Relaxed surfaces of Sr5Bi3N (I4/mcm)

Miller indices refer to the conventional cell with roughly a = 8.7 Å, c = 16.6 Å. A slab's termination, or an adsorbate's site, needn't be the most stable one. Unless it was free, the lattice is the bulk crystal's, which may come from another functional.

A (100) slab (18 Bi, 6 N and 30 Sr atoms), relaxed in r2SCAN+rVV10:
54
Lattice="8.5851 0 0 0 16.3315 0 0 0 26.5914" pbc="T T F"
Bi 7.8 0 7.873
Sr 1.441 2.71 7.858
Sr 7.145 5.456 7.858
Bi 0.785 8.166 7.873
Sr 7.145 10.875 7.858
Sr 1.441 13.622 7.858
Sr 4.531 0 8.941
Sr 4.054 8.166 8.941
N 0 4.083 8.991
Bi 4.293 4.083 9.029
N 0 12.249 8.991
Bi 4.293 12.249 9.029
Bi 1.316 0 10.124
Bi 7.269 8.166 10.124
Sr 7.316 2.569 10.302
Sr 1.269 5.596 10.302
Sr 1.269 10.735 10.302
Sr 7.316 13.762 10.302
Sr 3 2.638 11.987
Sr 5.586 5.528 11.987
Sr 5.586 10.803 11.987
Sr 3 13.694 11.987
Bi 5.383 0 12.185
Bi 3.203 8.166 12.185
Sr 0 0 13.296
Bi 0 4.083 13.296
N 4.293 4.083 13.296
Sr 0 8.166 13.296
Bi 0 12.249 13.296
N 4.293 12.249 13.296
Bi 3.203 0 14.406
Bi 5.383 8.166 14.406
Sr 5.586 2.638 14.604
Sr 3 5.528 14.604
Sr 3 10.803 14.604
Sr 5.586 13.694 14.604
Sr 1.269 2.569 16.29
Sr 7.316 5.596 16.29
Sr 7.316 10.735 16.29
Sr 1.269 13.762 16.29
Bi 7.269 0 16.467
Bi 1.316 8.166 16.467
N 0 4.083 17.601
Bi 4.293 4.083 17.563
N 0 12.249 17.601
Bi 4.293 12.249 17.563
Sr 4.054 0 17.651
Sr 4.531 8.166 17.651
Bi 0.785 0 18.718
Sr 7.145 2.71 18.733
Sr 1.441 5.456 18.733
Bi 7.8 8.166 18.718
Sr 1.441 10.875 18.733
Sr 7.145 13.622 18.733

A (101) slab (12 Bi, 4 N and 20 Sr atoms), relaxed in r2SCAN+rVV10 with the first 15 atoms held:
36
Lattice="8.5851 0 0 -4.2926 9.2253 0 0 0 30.5272" pbc="T T F"
Bi 5.385 6.719 12.467
Sr -1.303 3.508 12.921
N 0 1.617 13.399
Bi 4.293 1.617 13.399
Sr 2.989 8.951 13.878
Bi 1.093 5.739 14.332
Sr 1.303 2.295 15.228
Sr 4.293 5.231 15.299
Sr -1.303 8.166 15.37
Bi -1.093 4.722 16.266
Sr 5.596 1.51 16.721
N 0 8.845 17.199
Bi 4.293 8.845 17.199
Sr 1.303 6.954 17.677
Bi 3.2 3.742 18.132
Sr 2.807 3.073 7.953
Sr 0.041 0.395 8.112
Bi -1.124 8.887 8.511
Sr 5.781 5.515 9.185
N 4.297 3.713 9.54
Bi -0.082 3.464 9.602
Sr 5.447 1.725 10.147
Bi 3.19 7.667 10.493
Sr -0.025 7.227 11.282
Sr 2.983 4.355 11.441
Sr 1.347 0.882 11.621
Sr 2.93 0.231 18.993
Sr 5.447 6.144 19.263
Sr 0.135 3.467 19.442
Bi 4.762 2.693 20.547
Sr 2.958 8.859 20.524
Bi 0.024 6.639 20.762
N 4.369 7.108 21.22
Sr 2.883 5.303 21.773
Bi 2.045 1.967 21.983
Sr -2.428 7.815 22.545

A (114) slab (24 Bi, 8 N and 40 Sr atoms), relaxed in r2SCAN+rVV10:
72
Lattice="12.1412 0 0 6.0706 14.6318 0 0 0 28.9516" pbc="T T F"
Bi 9.146 1.792 8.007
Sr 9.085 12.92 8.184
Bi 3.011 1.527 8.666
Sr 9.083 5.515 8.937
Sr 5.249 10.714 9.097
N 7.51 11.47 9.178
Sr 13.176 10.792 9.349
Sr 12.05 0.569 9.454
Sr 6.194 0.67 9.495
Bi 11.93 7.744 9.626
Bi 6.151 7.548 9.671
Sr 13.26 4.242 9.795
Sr 4.793 4.276 9.805
Bi 15.199 13.65 9.838
Sr 8.907 9.416 10.097
N 2.944 4.972 10.98
N 9.142 4.911 11.142
Bi 10.8 12.382 11.066
Sr 9.147 2.574 11.214
Sr 15.132 7.346 11.162
Bi 7.616 12.35 11.185
Bi 15.229 10.81 11.985
Sr 3.082 0.655 12.227
Sr 7.28 5.731 12.343
Sr 10.964 5.791 12.338
Bi 6.045 2.386 12.816
Bi 12.166 2.35 12.86
Sr 6 9.591 12.899
Sr 12.192 9.648 12.86
Sr 2.999 4.241 13.241
Sr 13.376 13.605 13.212
Sr 16.953 13.627 13.242
Bi 9.091 8.433 13.659
Sr 9.186 12.003 14.233
N 9.119 14.33 14.437
Bi 4.566 7.046 14.483
Bi 13.646 7.105 14.468
N 15.164 14.454 14.515
Sr 9.026 2.148 14.719
Bi 9.121 5.718 15.293
Sr 1.259 0.524 15.71
Sr 4.836 0.547 15.74
Sr 15.213 9.91 15.71
Sr 6.02 4.503 16.091
Sr 12.212 4.561 16.053
Bi 6.046 11.802 16.092
Bi 12.167 11.766 16.136
Sr 7.248 8.361 16.613
Sr 10.932 8.421 16.608
Sr 15.129 13.496 16.725
Bi 2.983 3.341 16.967
Sr 9.065 11.578 17.737
Bi 10.596 1.802 17.767
Sr 3.08 6.805 17.789
N 9.069 9.241 17.809
Bi 7.412 1.769 17.886
N 15.268 9.18 17.971
Sr 9.304 4.736 18.855
Bi 3.013 0.501 19.114
Sr 13.419 9.876 19.147
Sr 4.952 9.91 19.156
Bi 6.282 6.407 19.325
Bi 12.061 6.604 19.28
Sr 12.017 13.482 19.457
Sr 6.161 13.582 19.497
Sr 5.036 3.36 19.603
N 10.702 2.682 19.774
Sr 12.963 3.438 19.855
Sr 9.129 8.636 20.015
Bi 15.201 12.625 20.286
Sr 9.127 1.232 20.767
Bi 9.066 12.36 20.944

A (101) slab (24 Bi, 8 N and 40 Sr atoms), relaxed in r2SCAN+rVV10 with the first 30 atoms held:
72
Lattice="10.1751 0 0 -2.9314 15.5675 0 0 0 30.5983" pbc="T T F"
Bi 7.442 0.066 12.467
Bi 0.889 7.85 12.467
Sr 7.352 7.486 12.921
Sr 0.798 15.269 12.921
Bi 3.277 3.21 13.399
N 5.088 7.102 13.399
Bi 6.898 10.994 13.399
N -1.466 14.886 13.399
Sr 0.301 1.297 13.878
Sr 3.923 9.081 13.878
Bi 8.364 4.372 14.332
Bi 1.811 12.156 14.332
Sr 5.153 5.634 15.228
Sr -1.401 13.418 15.228
Sr 6.553 1.685 15.299
Sr 0 9.469 15.299
Sr 1.401 5.52 15.37
Sr 5.022 13.304 15.37
Bi 8.364 6.782 16.266
Bi 1.811 14.566 16.266
Sr 2.63 2.073 16.721
Sr 6.252 9.857 16.721
Bi 9.83 0.161 17.199
N 1.466 4.053 17.199
Bi 3.277 7.944 17.199
N 5.088 11.836 17.199
Sr 9.377 3.669 17.677
Sr 2.823 11.452 17.677
Bi 5.664 3.304 18.132
Bi -0.889 11.088 18.132
Sr -1.318 11.747 7.931
Sr 5.153 4.254 8.037
Sr -2.526 15.426 8.128
Bi 1.889 5.145 8.63
Bi 5.669 12.92 8.55
Sr 6.197 0.366 9.126
Sr -0.284 7.995 9.118
N 5.16 2.46 9.499
N -1.424 10.07 9.456
Bi 0.301 14.183 9.622
Bi 7.111 6.223 9.839
Sr 6.43 9.733 9.931
Sr 2.895 2.182 10.154
Bi 9.248 1.674 10.517
Bi 2.675 9.32 10.465
Sr 3.513 12.562 11.155
Sr -0.1 4.809 11.323
Sr -0.321 10.952 11.406
Sr 6.324 3.245 11.464
Sr 3.897 6.238 11.518
Sr 7.462 13.959 11.621
Sr 6.335 12.763 18.977
Sr 2.656 4.916 19.08
Sr 0.229 7.909 19.135
Sr 6.874 0.202 19.192
Sr 6.654 6.345 19.275
Sr 0.108 14.16 19.443
Bi 3.879 1.834 20.134
Bi 7.481 9.48 20.082
Sr 3.658 8.972 20.445
Sr 0.124 1.421 20.667
Bi -0.558 4.931 20.759
Bi 3.321 12.538 20.976
N 7.977 1.084 21.142
N 1.393 8.695 21.099
Sr 6.837 3.159 21.48
Sr 0.356 10.789 21.472
Bi 4.665 6.009 21.968
Bi -2.047 13.802 22.048
Sr 6.147 11.296 22.47
Sr 1.4 6.901 22.562
Sr 4.94 14.974 22.667

A (101) slab (24 Bi, 8 N and 40 Sr atoms), relaxed in r2SCAN+rVV10 with the first 30 atoms held:
72
Lattice="10.1751 0 0 -2.9314 15.5675 0 0 0 30.5983" pbc="T T F"
Bi 7.442 0.066 12.467
Bi 0.889 7.85 12.467
Sr 7.352 7.486 12.921
Sr 0.798 15.269 12.921
Bi 3.277 3.21 13.399
N 5.088 7.102 13.399
Bi 6.898 10.994 13.399
N -1.466 14.886 13.399
Sr 0.301 1.297 13.878
Sr 3.923 9.081 13.878
Bi 8.364 4.372 14.332
Bi 1.811 12.156 14.332
Sr 5.153 5.634 15.228
Sr -1.401 13.418 15.228
Sr 6.553 1.685 15.299
Sr 0 9.469 15.299
Sr 1.401 5.52 15.37
Sr 5.022 13.304 15.37
Bi 8.364 6.782 16.266
Bi 1.811 14.566 16.266
Sr 2.63 2.073 16.721
Sr 6.252 9.857 16.721
Bi 9.83 0.161 17.199
N 1.466 4.053 17.199
Bi 3.277 7.944 17.199
N 5.088 11.836 17.199
Sr 9.377 3.669 17.677
Sr 2.823 11.452 17.677
Bi 5.664 3.304 18.132
Bi -0.889 11.088 18.132
Sr -1.305 11.753 7.932
Sr 5.141 4.247 8.039
Sr -2.507 15.458 8.117
Bi 1.852 5.022 8.625
Bi 5.685 12.938 8.552
Sr 6.212 0.364 9.13
Sr -0.264 7.995 9.121
N 5.171 2.454 9.505
N -1.41 10.069 9.454
Bi 0.309 14.182 9.623
Bi 7.106 6.23 9.831
Sr 6.441 9.735 9.927
Sr 2.906 2.155 10.166
Bi 9.259 1.671 10.522
Bi 2.677 9.353 10.489
Sr 3.523 12.566 11.171
Sr -0.116 4.807 11.311
Sr -0.314 10.96 11.41
Sr 6.327 3.249 11.466
Sr 3.897 6.247 11.501
Sr 7.464 13.964 11.616
Sr 6.333 12.758 18.982
Sr 2.657 4.907 19.097
Sr 0.226 7.905 19.132
Sr 6.867 0.194 19.188
Sr 6.669 6.348 19.287
Sr 0.099 14.155 19.427
Bi 3.876 1.802 20.11
Bi 7.47 9.484 20.076
Sr 3.647 8.999 20.432
Sr 0.112 1.419 20.672
Bi -0.553 4.925 20.767
Bi 3.313 12.54 20.975
N 7.963 1.086 21.144
N 1.382 8.7 21.093
Sr 6.817 3.16 21.477
Sr 0.342 10.79 21.469
Bi 4.701 6.132 21.973
Bi -2.063 13.784 22.046
Sr 6.129 11.264 22.482
Sr 1.412 6.908 22.559
Sr 4.927 14.969 22.667

A (310) slab (24 Bi, 8 N and 40 Sr atoms), relaxed in r2SCAN+rVV10 with the first 34 atoms held:
72
Lattice="15.8411 0 0 -7.4226 13.9945 0 0 0 26.2594" pbc="T T F"
Bi -5.117 12.608 11.106
Sr 4.93 3.493 11.239
Sr 7.643 8.003 11.239
Sr 0.983 5.867 11.481
Sr 3.696 10.377 11.481
Bi 14.086 1.056 11.748
Sr 11.188 2.799 11.772
Bi 8.291 4.542 11.797
Bi -2.548 6.298 11.772
Sr -0.443 9.796 11.772
Bi 1.661 13.295 11.772
Sr -4.583 9.215 12.063
Sr -1.87 13.726 12.063
Sr 1.606 2.105 12.306
Sr 7.311 11.589 12.306
Bi 4.23 6.985 12.439
N 0.941 4.198 13.13
N 5.151 11.196 13.13
Bi 1.862 8.409 13.821
Sr -1.219 3.805 13.954
Sr 4.486 13.289 13.954
Sr 7.962 1.668 14.196
Sr 10.676 6.179 14.196
Bi 15.27 0.343 14.512
Bi 4.431 2.099 14.487
Sr 6.536 5.598 14.487
Bi 8.64 9.096 14.487
Bi -2.199 10.852 14.462
Sr -5.096 12.595 14.487
Sr 2.396 5.017 14.778
Sr 5.109 9.527 14.778
Sr -1.551 7.391 15.02
Sr 1.162 11.901 15.02
Bi 11.21 2.786 15.153
Bi 11.552 2.891 8.446
Sr 0.444 11.931 8.689
Sr 9.612 10.06 8.845
Sr 4.07 0.74 8.859
Sr -2.018 7.986 8.869
Sr 4.367 7.586 8.955
Sr 15.749 0.066 9.056
Bi 1.754 3.082 9.057
Bi 6.989 5.288 9.114
Bi 1.157 8.691 9.071
Bi 6.292 10.76 9.09
Sr 4.164 13.674 9.333
Bi -2.824 11.213 9.501
N 1.784 13.625 9.534
Sr 7.976 1.834 9.65
Sr 10.323 6.051 9.625
Sr -1.426 3.76 9.68
N 9.87 8.323 10.331
N 5.656 1.389 10.407
N 7.859 0.01 15.853
N 12.063 7.071 15.928
Sr -4.231 9.343 16.635
Sr 7.518 11.634 16.58
Sr -1.884 13.56 16.61
N 4.308 1.769 16.725
Bi 8.917 4.181 16.758
Sr 1.928 1.72 16.926
Bi -0.897 10.105 17.146
Sr 13.607 1.333 17.204
Bi -0.199 4.634 17.169
Bi 4.935 6.703 17.189
Bi 4.338 12.312 17.203
Sr 1.725 7.808 17.304
Sr 9.445 0.659 17.401
Sr 12.322 5.334 17.414
Sr 8.11 7.408 17.39
Sr 5.648 3.463 17.57
Bi -5.459 12.503 17.814

A (001) slab (12 Bi, 4 N and 20 Sr atoms), relaxed in r2SCAN+rVV10 with the first 14 atoms held:
36
Lattice="8.5851 0 0 0 8.5851 0 0 0 31.7315" pbc="T T F"
Sr 2.989 1.303 13.234
Sr 7.282 2.989 13.234
Sr 1.303 5.596 13.234
Sr 5.596 7.282 13.234
Sr 0 0 15.866
Bi 5.385 1.093 15.866
Bi 1.093 3.2 15.866
Sr 4.293 4.293 15.866
Bi 7.492 5.385 15.866
Bi 3.2 7.492 15.866
Sr 2.989 1.303 18.497
Sr 7.282 2.989 18.497
Sr 1.303 5.596 18.497
Sr 5.596 7.282 18.497
Bi 3.151 1.038 7.748
Bi 5.435 7.547 7.748
Sr 0 0 7.793
Sr 5.491 1.328 10.306
Sr 3.094 7.257 10.306
Sr 1.524 2.961 10.376
Sr 7.061 5.624 10.376
N 0 4.293 11.621
Bi 0 0 11.668
N 4.293 0 11.813
Bi 4.293 4.293 12.064
Bi 0 0 19.668
N 0 4.293 19.919
N 4.293 0 20.11
Bi 4.293 4.293 20.064
Sr 5.816 1.332 21.356
Sr 1.199 2.965 21.426
Sr 7.386 5.621 21.426
Sr 2.769 7.253 21.356
Sr 4.293 4.293 23.939
Bi 7.443 3.254 23.983
Bi 1.142 5.331 23.983

A (100) slab (30 Bi, 10 N and 50 Sr atoms), relaxed in r2SCAN+rVV10 with the first 30 atoms held:
90
Lattice="8.5851 0 0 0 16.3315 0 0 0 35.1766" pbc="T T F"
Bi 3.2 0 14.388
Bi 5.385 8.166 14.388
Sr 5.596 2.632 14.599
Sr 2.989 5.534 14.599
Sr 2.989 10.797 14.599
Sr 5.596 13.7 14.599
Sr 1.303 2.632 16.285
Sr 7.282 5.534 16.285
Sr 7.282 10.797 16.285
Sr 1.303 13.7 16.285
Bi 7.492 0 16.496
Bi 1.093 8.166 16.496
Sr 4.293 0 17.588
N 0 4.083 17.588
Bi 4.293 4.083 17.588
Sr 4.293 8.166 17.588
N 0 12.249 17.588
Bi 4.293 12.249 17.588
Bi 1.093 0 18.681
Bi 7.492 8.166 18.681
Sr 7.282 2.632 18.891
Sr 1.303 5.534 18.891
Sr 1.303 10.797 18.891
Sr 7.282 13.7 18.891
Sr 2.989 2.632 20.578
Sr 5.596 5.534 20.578
Sr 5.596 10.797 20.578
Sr 2.989 13.7 20.578
Bi 5.385 0 20.788
Bi 3.2 8.166 20.788
Sr 1.449 2.712 7.847
Sr 7.136 5.453 7.847
Sr 7.136 10.878 7.847
Sr 1.449 13.619 7.847
Bi 7.811 0 7.855
Bi 0.774 8.166 7.855
Sr 4.546 0 8.942
Sr 4.04 8.166 8.942
N 0 4.083 8.976
Bi 4.293 4.083 9.035
N 0 12.249 8.976
Bi 4.293 12.249 9.035
Bi 1.326 0 10.108
Bi 7.26 8.166 10.108
Sr 7.325 2.566 10.29
Sr 1.26 5.6 10.29
Sr 1.26 10.732 10.29
Sr 7.325 13.765 10.29
Sr 3.002 2.639 11.99
Sr 5.583 5.526 11.99
Sr 5.583 10.805 11.99
Sr 3.002 13.692 11.99
Bi 5.402 0 12.192
Bi 3.183 8.166 12.192
Sr 0.027 0 13.277
Bi 0 4.083 13.277
N 4.293 4.083 13.317
Sr 8.558 8.166 13.277
Bi 0 12.249 13.277
N 4.293 12.249 13.317
Sr 8.558 0 21.9
Bi 0 4.083 21.899
N 4.293 4.083 21.86
Sr 0.027 8.166 21.9
Bi 0 12.249 21.899
N 4.293 12.249 21.86
Bi 3.183 0 22.985
Bi 5.402 8.166 22.985
Sr 5.583 2.639 23.187
Sr 3.002 5.526 23.187
Sr 3.002 10.805 23.187
Sr 5.583 13.692 23.187
Sr 1.26 2.566 24.887
Sr 7.325 5.6 24.887
Sr 7.325 10.732 24.887
Sr 1.26 13.765 24.887
Bi 7.26 0 25.069
Bi 1.326 8.166 25.069
Bi 4.293 4.083 26.142
Bi 4.293 12.249 26.142
Sr 4.04 0 26.234
N 0 4.083 26.201
Sr 4.546 8.166 26.234
N 0 12.249 26.201
Bi 0.774 0 27.322
Sr 7.136 2.712 27.33
Sr 1.449 5.453 27.33
Bi 7.811 8.166 27.322
Sr 1.449 10.878 27.33
Sr 7.136 13.619 27.33
